Relaxed structures from a DFT study of a Ga dangling bond (backed by three N) near the interface of Si3N4 on the polar faces of GaN

They can include metastable forms and reference structures, such as a clean host or a free molecule. Learned potentials proposed many of the starting structures, and made any amorphous part.

A reaction's end (Ga75H22N146Si50, net moment 1 μB), relaxed in HSE06:
293
Lattice="11.4786 0 0 -0.4415 11.4701 0 -0.2932 -0.2245 23.9293" pbc="T T T"
H 7.225 10.299 0.017
N 10.162 1.231 0.434
N 0.03 6.632 0.531
N 9.183 4.407 0.677
N 1.686 0.432 0.85
N 6.991 1.965 0.806
N 3.838 2.714 0.837
N 0.761 3.567 0.831
N 6.132 4.981 0.761
N 2.166 8.857 0.829
N 10.537 9.635 0.779
N 4.303 11.088 0.775
N 3.055 5.775 0.873
N 8.303 7.357 0.919
N 5.263 8.077 0.892
N 7.413 10.401 1.002
Ga 8.737 2.499 1.248
Ga 10.132 7.84 1.345
Ga 9.228 10.97 1.308
Ga 6.529 0.272 1.449
Ga 0.402 1.679 1.356
Ga 5.691 3.172 1.408
Ga 10.949 4.876 1.411
Ga 4.751 6.261 1.414
Ga 1.78 7.029 1.36
Ga 0.838 10.182 1.387
Ga 3.373 0.901 1.453
Ga 2.581 4.084 1.464
Ga 7.846 5.563 1.454
Ga 3.915 9.336 1.489
Ga 6.997 8.613 1.556
N 0.351 1.74 3.331
N 8.794 2.506 3.261
N 10.963 4.832 3.33
N 1.688 7.086 3.343
N 10.102 7.843 3.304
N 9.215 10.936 3.286
N 6.529 0.194 3.4
N 3.473 0.946 3.403
N 5.65 3.259 3.367
N 2.567 3.998 3.405
N 7.872 5.548 3.373
N 4.813 6.314 3.382
N 3.908 9.362 3.408
N 0.81 10.12 3.359
N 6.999 8.61 3.458
Ga 1.678 0.449 3.978
Ga 10.085 1.234 3.979
Ga 7.011 1.995 3.95
Ga 3.898 2.731 4.025
Ga 0.797 3.51 3.988
Ga 9.208 4.267 3.976
Ga 6.101 5.028 4.015
Ga 3.021 5.805 3.974
Ga -0.056 6.599 4.008
Ga 8.348 7.332 4.011
Ga 2.119 8.857 4.011
Ga 10.523 9.644 3.966
Ga 7.454 10.424 4
Ga 5.228 8.08 4.053
Ga 4.341 11.154 4.053
N 10.083 1.218 5.944
N 7.004 1.984 5.924
N 0.803 3.511 5.944
N 9.21 4.272 5.929
N 3.019 5.802 5.942
N 10.518 9.64 5.926
N 1.684 0.454 5.959
N 3.898 2.737 5.983
N 6.112 5.029 5.959
N -0.07 6.578 5.955
N 8.336 7.338 5.953
N 5.225 8.089 5.988
N 2.128 8.865 5.959
N 7.451 10.407 5.953
N 4.34 11.154 6.002
Ga 6.564 0.205 6.584
Ga 3.443 0.959 6.614
Ga 0.366 1.732 6.597
Ga 8.759 2.49 6.576
Ga 5.675 3.241 6.58
Ga 2.568 4.023 6.584
Ga 10.973 4.787 6.583
Ga 7.881 5.549 6.56
Ga 4.78 6.294 6.593
Ga 1.706 7.078 6.584
Ga 10.096 7.869 6.591
Ga 7.001 8.62 6.573
Ga 3.89 9.359 6.598
Ga 0.8 10.137 6.592
Ga 9.21 10.906 6.602
N 8.75 2.496 8.535
N 5.668 3.236 8.541
N 10.985 4.787 8.541
N 7.874 5.559 8.503
N 4.783 6.281 8.547
N 1.711 7.081 8.532
N 10.099 7.891 8.543
N 6.992 8.623 8.524
N 3.888 9.34 8.545
N 6.555 0.192 8.553
N 3.443 0.956 8.606
N 0.367 1.734 8.573
N 2.568 4.021 8.553
N 0.803 10.125 8.565
N 9.208 10.903 8.57
Ga 9.2 4.296 9.125
Ga -0.061 6.596 9.132
Ga 8.329 7.347 9.118
Ga 5.234 8.069 9.137
Ga 4.348 11.11 9.131
Ga 1.651 0.423 9.201
Ga 10.072 1.224 9.185
Ga 6.992 1.975 9.181
Ga 3.9 2.774 9.171
Ga 0.823 3.512 9.228
Ga 6.127 5.017 9.155
Ga 3.008 5.801 9.195
Ga 2.125 8.851 9.208
Ga 7.441 10.391 9.191
Ga 10.535 9.66 9.269
N 8.337 7.367 11.038
N 10.057 1.238 11.134
N 9.195 4.335 11.056
N 6.136 4.973 11.116
N 3.002 5.796 11.149
N -0.062 6.628 11.057
N 5.246 8.033 11.08
N 4.303 11.064 11.111
N 1.667 0.401 11.208
N 6.992 1.96 11.158
N 3.896 2.752 11.183
N 0.827 3.524 11.233
N 2.142 8.827 11.174
N 7.417 10.395 11.176
N 10.55 9.726 11.31
Ga 3.448 0.93 11.438
Ga 10.956 4.864 11.648
Ga 6.487 0.172 11.743
Ga 8.776 2.561 11.7
Ga 7.87 5.615 11.718
Ga 4.796 6.24 11.709
Ga 10.084 7.886 11.728
Ga 6.997 8.578 11.706
Ga 3.923 9.247 11.749
Ga 0.336 1.715 11.831
Ga 5.68 3.212 11.777
Ga 1.666 7.048 11.814
Ga 2.586 4.062 11.925
Ga 9.134 10.986 11.854
Ga 0.91 10.081 12.001
H 0.27 1.519 13.381
N 6.094 0.105 13.589
H 3.417 0.737 13.602
H 3.29 1.487 13.581
N 8.955 2.94 13.558
N 10.801 5.194 13.588
N 8.084 5.761 13.64
N 5.011 6.088 13.61
N 9.992 7.805 13.63
N 6.981 8.266 13.599
N 1.397 7.136 13.743
N 4.064 8.665 13.749
N 2.963 4.24 13.805
N 5.588 3.128 13.915
N 9.021 0.002 13.961
H -0.009 4.533 14.007
N 1.599 9.827 13.969
H 6.562 3.408 14.089
Si 9.163 4.565 14.082
H 4.269 9.595 14.137
Si 8.4 7.405 14.154
Si 5.498 7.594 14.201
Si -0.222 6.832 14.266
Si 4.558 4.644 14.376
H 0.468 2.657 14.466
Si 2.388 8.332 14.49
H 9.316 10.962 14.497
Si 6.964 11.189 14.642
Si 5.715 1.401 14.701
Si 8.883 1.711 14.729
N 0.569 3.402 15.159
Si 2.184 3.913 15.286
Si 0.914 10.59 15.269
N 7.324 1.382 15.362
N 1.553 0.796 15.529
N 9.22 4.315 15.748
N 10.692 10.649 15.683
N 4.687 0.493 15.936
N 10.141 1.837 15.915
N 3.377 2.741 15.864
N 5.697 7.642 15.911
N 8.469 7.854 15.859
N 6.581 10.171 15.929
N -0.39 6.784 16.015
N 4.698 4.838 16.103
Si 10.634 3.463 16.178
N 2.811 8.033 16.178
Si -0.071 0.801 16.298
Si 3.039 1.183 16.319
H 9.055 5.101 16.363
N 1.951 5.259 16.405
Si 7.04 8.584 16.441
Si 9.806 7.579 16.9
Si 4.383 7.926 16.907
N 1.296 10.017 16.905
Si 5.28 10.862 16.94
Si 4.538 3.352 17.004
H 6.448 2.09 17.112
Si 3.439 5.402 17.216
Si 0.493 5.754 17.159
Si -0.356 10.192 17.305
N 4.247 9.576 17.525
N 11.08 4.216 17.618
Si 2.516 9.153 17.61
N 5.696 2.374 17.741
H 6.818 6.047 17.842
N 2.589 1.361 17.948
N 10.302 8.911 17.937
N -0.129 0.308 18.011
N 9.406 6.427 18.091
N 4.065 6.702 18.111
N 6.846 0.123 18.183
N 3.493 4.009 18.212
N 7.084 8.772 18.153
H 2.044 0.622 18.363
N 0.608 6.751 18.588
H 8.741 2.144 18.698
Si 7.935 5.989 18.799
Si 7.372 10.363 18.884
Si 2.68 2.735 18.957
N 9.664 2.208 19.113
Si 10.069 3.891 19.054
Si 5.9 1.279 19.169
N 8.362 4.424 19.341
N 2.116 8.843 19.339
Si 10.374 0.684 19.424
Si 10.573 6.514 19.378
N 8.983 10.674 19.494
Si 10.11 9.297 19.639
Si 6.507 8.124 19.72
Si 4.282 6.275 19.832
Si 1.607 7.264 19.942
N 4.981 -0.071 19.954
N 1.31 3.032 19.977
N 3.836 2.285 20.117
N 10.939 4.979 20.076
N 5.431 4.899 20.176
N 7.502 6.857 20.246
N 2.569 5.86 20.273
N 9.897 7.774 20.316
N 4.901 7.924 20.273
N 6.644 9.752 20.317
N 6.409 2.477 20.376
Si 7.117 4.046 20.442
N 2.143 0.319 20.506
Si 1.131 4.659 20.619
N -0.022 9.889 20.584
Si 1.723 10.062 20.578
Si 3.777 0.726 20.805
Si 4.906 3.361 20.766
Si 4.787 9.738 20.805
N 10.996 0.932 21.136
Si 1.135 1.599 21.059
H -0.379 10.701 21.1
N 0.697 7.359 21.544
Si 8.695 7.37 21.469
H 0.152 8.219 21.495
N 3.145 9.888 21.667
Si 7.267 10.092 21.916
N 8.373 0.279 22.144
N 7.365 4.306 22.174
N 0.775 4.828 22.322
N 8.202 8.741 22.315
N 4.518 3.631 22.416
N 9.547 6.024 22.354
N 5.534 10.148 22.398
H 7.571 0.821 22.483
N 4.077 0.937 22.475
Si 9.81 1.255 22.507
N 1.679 2.302 22.538
N 10.124 3.031 22.517
H 5.488 6.113 22.561
Si -0.167 6.233 22.644
Si 8.972 4.394 22.836
Si 5.787 4.719 22.944
Si 3.428 2.403 23.049
Si 0.379 3.35 23.042
Si 4.056 10.828 22.959
H 1.929 8.635 23.739
H 10.177 9.394 23.69
H 7.957 7.289 23.84
H 5.008 7.904 23.804

A reaction's end (Ga75H22N146Si50, net moment 1 μB), relaxed in HSE06:
293
Lattice="11.4786 0 0 -0.4415 11.4701 0 -0.2932 -0.2245 23.9293" pbc="T T T"
H 7.228 10.308 0.023
N 10.162 1.226 0.448
N 0.035 6.623 0.525
N 9.184 4.397 0.677
N 6.13 4.975 0.746
N 6.996 1.96 0.808
N 3.844 2.71 0.826
N 0.766 3.561 0.825
N 2.168 8.855 0.829
N 10.539 9.633 0.783
N 4.306 11.085 0.772
N 1.687 0.43 0.853
N 3.058 5.774 0.873
N 8.306 7.353 0.92
N 5.266 8.075 0.892
N 7.416 10.4 1.008
Ga 8.74 2.496 1.252
Ga 10.137 7.835 1.339
Ga 9.231 10.966 1.316
Ga 3.377 0.899 1.447
Ga 0.406 1.678 1.358
Ga 5.694 3.17 1.401
Ga 10.954 4.871 1.403
Ga 7.845 5.558 1.444
Ga 4.755 6.258 1.407
Ga 1.782 7.027 1.357
Ga 0.841 10.18 1.387
Ga 6.529 0.269 1.45
Ga 2.586 4.08 1.455
Ga 3.918 9.334 1.489
Ga 7.001 8.61 1.556
N 0.354 1.743 3.332
N 8.796 2.505 3.266
N 10.967 4.833 3.325
N 1.691 7.09 3.343
N 10.106 7.845 3.302
N 9.218 10.937 3.293
N 6.532 0.196 3.4
N 3.476 0.948 3.397
N 5.653 3.262 3.361
N 2.57 4 3.398
N 7.874 5.549 3.366
N 4.816 6.317 3.377
N 3.909 9.364 3.407
N 0.814 10.122 3.359
N 7.002 8.613 3.459
Ga 1.682 0.452 3.978
Ga 10.091 1.237 3.985
Ga 7.011 1.997 3.952
Ga 3.901 2.734 4.021
Ga 0.802 3.511 3.988
Ga 9.211 4.27 3.971
Ga 6.102 5.03 4.012
Ga 3.024 5.806 3.97
Ga -0.052 6.601 4.006
Ga 8.351 7.334 4.007
Ga 2.121 8.861 4.016
Ga 10.529 9.646 3.969
Ga 7.455 10.427 4.003
Ga 5.228 8.083 4.053
Ga 4.342 11.157 4.052
N 10.09 1.226 5.947
N 7.004 1.99 5.923
N 0.807 3.515 5.942
N 9.213 4.28 5.923
N 3.02 5.809 5.937
N 8.34 7.348 5.948
N 10.525 9.65 5.927
N 1.687 0.46 5.95
N 3.9 2.745 5.971
N 6.112 5.036 5.954
N -0.068 6.587 5.952
N 5.224 8.099 5.986
N 2.129 8.878 5.963
N 7.451 10.417 5.953
N 4.341 11.161 5.994
Ga 6.557 0.212 6.593
Ga 3.444 0.968 6.615
Ga 0.378 1.736 6.609
Ga 8.76 2.497 6.573
Ga 5.671 3.247 6.584
Ga 2.576 4.028 6.59
Ga 10.978 4.794 6.579
Ga 7.881 5.557 6.554
Ga 4.78 6.303 6.592
Ga 1.711 7.088 6.585
Ga 10.1 7.88 6.591
Ga 7.001 8.628 6.571
Ga 3.892 9.375 6.609
Ga 0.806 10.154 6.609
Ga 9.212 10.914 6.601
N 8.755 2.506 8.525
N 5.664 3.243 8.536
N 2.576 4.026 8.548
N 10.991 4.8 8.529
N 7.874 5.574 8.491
N 4.784 6.296 8.539
N 1.715 7.096 8.527
N 10.104 7.91 8.539
N 6.991 8.635 8.515
N 3.888 9.364 8.55
N 6.544 0.201 8.554
N 3.444 0.97 8.569
N 0.386 1.736 8.579
N 0.81 10.152 8.577
N 9.208 10.914 8.561
Ga 9.204 4.311 9.11
Ga 6.123 5.025 9.146
Ga -0.057 6.611 9.128
Ga 8.33 7.363 9.112
Ga 5.229 8.088 9.137
Ga 10.084 1.235 9.175
Ga 6.992 1.985 9.178
Ga 3.893 2.754 9.207
Ga 0.831 3.522 9.225
Ga 3.009 5.807 9.193
Ga 2.127 8.868 9.216
Ga 7.438 10.405 9.184
Ga 4.317 11.149 9.177
Ga 1.701 0.447 9.267
Ga 10.541 9.685 9.273
N 9.198 4.356 11.031
N -0.062 6.651 11.047
N 8.338 7.388 11.027
N 10.059 1.252 11.11
N 6.995 1.97 11.149
N 6.135 4.994 11.099
N 3 5.814 11.14
N 5.24 8.054 11.076
N 4.281 11.101 11.116
N 1.705 0.432 11.237
N 3.894 2.76 11.162
N 0.827 3.541 11.218
N 2.135 8.848 11.175
N 7.422 10.404 11.156
N 10.543 9.748 11.301
Ga 10.962 4.881 11.635
Ga 6.473 0.168 11.722
Ga 8.781 2.579 11.67
Ga 5.665 3.224 11.749
Ga 7.869 5.632 11.697
Ga 4.792 6.259 11.703
Ga 10.085 7.906 11.727
Ga 6.994 8.594 11.7
Ga 3.921 9.29 11.738
Ga 0.348 1.723 11.825
Ga 1.67 7.066 11.813
Ga 9.128 11.012 11.846
Ga 3.471 0.965 11.861
Ga 2.602 4.058 11.909
Ga 0.91 10.119 12.006
H 3.657 1.08 13.436
H 0.201 1.532 13.363
N 8.993 2.974 13.515
N 6.133 0.052 13.577
N 10.801 5.227 13.561
N 8.076 5.777 13.609
N 5.007 6.107 13.604
N 9.982 7.826 13.625
N 6.974 8.286 13.594
N 1.393 7.159 13.735
N 4.037 8.703 13.738
N 2.957 4.272 13.785
N 9.064 0.009 13.906
N 5.618 3.153 13.864
H -0.019 4.555 13.994
N 1.487 9.843 13.965
H 6.577 3.468 14.053
Si 9.171 4.597 14.053
Si 8.391 7.412 14.142
H 4.259 9.634 14.117
Si 5.48 7.622 14.188
Si 4.55 4.646 14.345
Si -0.224 6.852 14.256
H 0.439 2.653 14.469
Si 2.348 8.386 14.48
H 9.353 10.973 14.461
Si 5.763 1.42 14.595
Si 7.012 11.194 14.627
Si 8.905 1.739 14.667
N 0.531 3.444 15.109
Si 2.169 3.89 15.248
N 7.362 1.407 15.277
Si 0.848 10.663 15.271
N 1.294 0.894 15.517
H 2.866 11.243 15.527
N 9.218 4.36 15.718
N 10.598 10.615 15.71
N 3.322 2.66 15.802
N 10.056 1.875 15.937
N 5.684 7.668 15.897
N 8.466 7.815 15.859
N 6.678 10.181 15.942
N 4.952 0.667 16.046
N -0.383 6.782 16.008
N 4.693 4.76 16.074
Si 2.872 1.098 16.208
Si 10.616 3.484 16.154
N 2.788 8.087 16.169
Si -0.227 0.78 16.324
H 9.043 5.141 16.331
N 1.964 5.245 16.387
Si 7.054 8.572 16.439
Si 4.489 3.252 16.939
Si 9.809 7.561 16.9
Si 4.363 7.945 16.89
N 1.24 10.052 16.905
Si 5.404 10.872 16.969
H 6.497 2.124 17.124
Si 0.507 5.744 17.141
Si 3.46 5.353 17.193
Si -0.406 10.175 17.31
N 4.262 9.623 17.474
N 11.076 4.203 17.607
Si 2.508 9.219 17.571
N 5.692 2.327 17.718
H 6.819 6.04 17.837
N 2.582 1.296 17.895
N -0.203 0.286 18.029
N 10.286 8.883 17.96
N 9.409 6.408 18.091
N 4.073 6.678 18.071
N 6.915 0.12 18.227
N 3.485 3.946 18.169
N 7.083 8.759 18.156
H 2.057 0.557 18.337
N 0.609 6.735 18.578
H 8.759 2.121 18.676
Si 7.939 5.972 18.792
Si 2.671 2.671 18.911
Si 7.402 10.332 18.918
Si 10.071 3.87 19.047
Si 5.908 1.254 19.174
N 9.652 2.191 19.155
N 8.362 4.407 19.332
N 2.128 8.845 19.312
Si 10.58 6.49 19.373
Si 10.356 0.661 19.458
N 8.99 10.635 19.558
Si 6.507 8.097 19.715
Si 10.122 9.266 19.66
Si 4.281 6.259 19.797
Si 1.618 7.254 19.912
N 4.994 -0.101 19.953
N 1.322 2.999 19.964
N 3.848 2.248 20.074
N 10.947 4.954 20.068
N 5.429 4.883 20.152
N 2.574 5.841 20.242
N 7.505 6.835 20.245
N 9.908 7.741 20.329
N 4.896 7.903 20.253
N 6.647 9.716 20.332
N 6.408 2.467 20.36
Si 7.117 4.032 20.431
N 2.149 0.299 20.498
Si 1.143 4.635 20.597
N -0.008 9.861 20.6
Si 1.733 10.042 20.569
Si 4.896 3.346 20.732
Si 3.785 0.702 20.792
Si 4.793 9.712 20.806
Si 1.141 1.578 21.054
H -0.365 10.672 21.117
N 11.002 0.91 21.158
N 0.717 7.34 21.533
Si 8.699 7.341 21.471
H 0.178 8.203 21.494
N 3.152 9.869 21.665
Si 7.274 10.06 21.926
N 8.379 0.25 22.165
N 7.365 4.29 22.166
N 0.788 4.808 22.308
N 8.205 8.706 22.33
N 4.514 3.615 22.389
N 9.555 5.998 22.353
N 5.538 10.123 22.406
H 7.579 0.786 22.517
N 4.083 0.922 22.464
Si 9.814 1.238 22.516
N 1.684 2.283 22.534
N 10.126 3.014 22.522
H 5.484 6.099 22.542
Si -0.154 6.214 22.627
Si 8.973 4.376 22.832
Si 5.784 4.705 22.924
Si 3.433 2.389 23.035
Si 0.386 3.336 23.033
Si 4.061 10.814 22.953
H 1.931 8.633 23.739
H 10.177 9.393 23.694
H 7.961 7.3 23.841
H 5.014 7.908 23.804
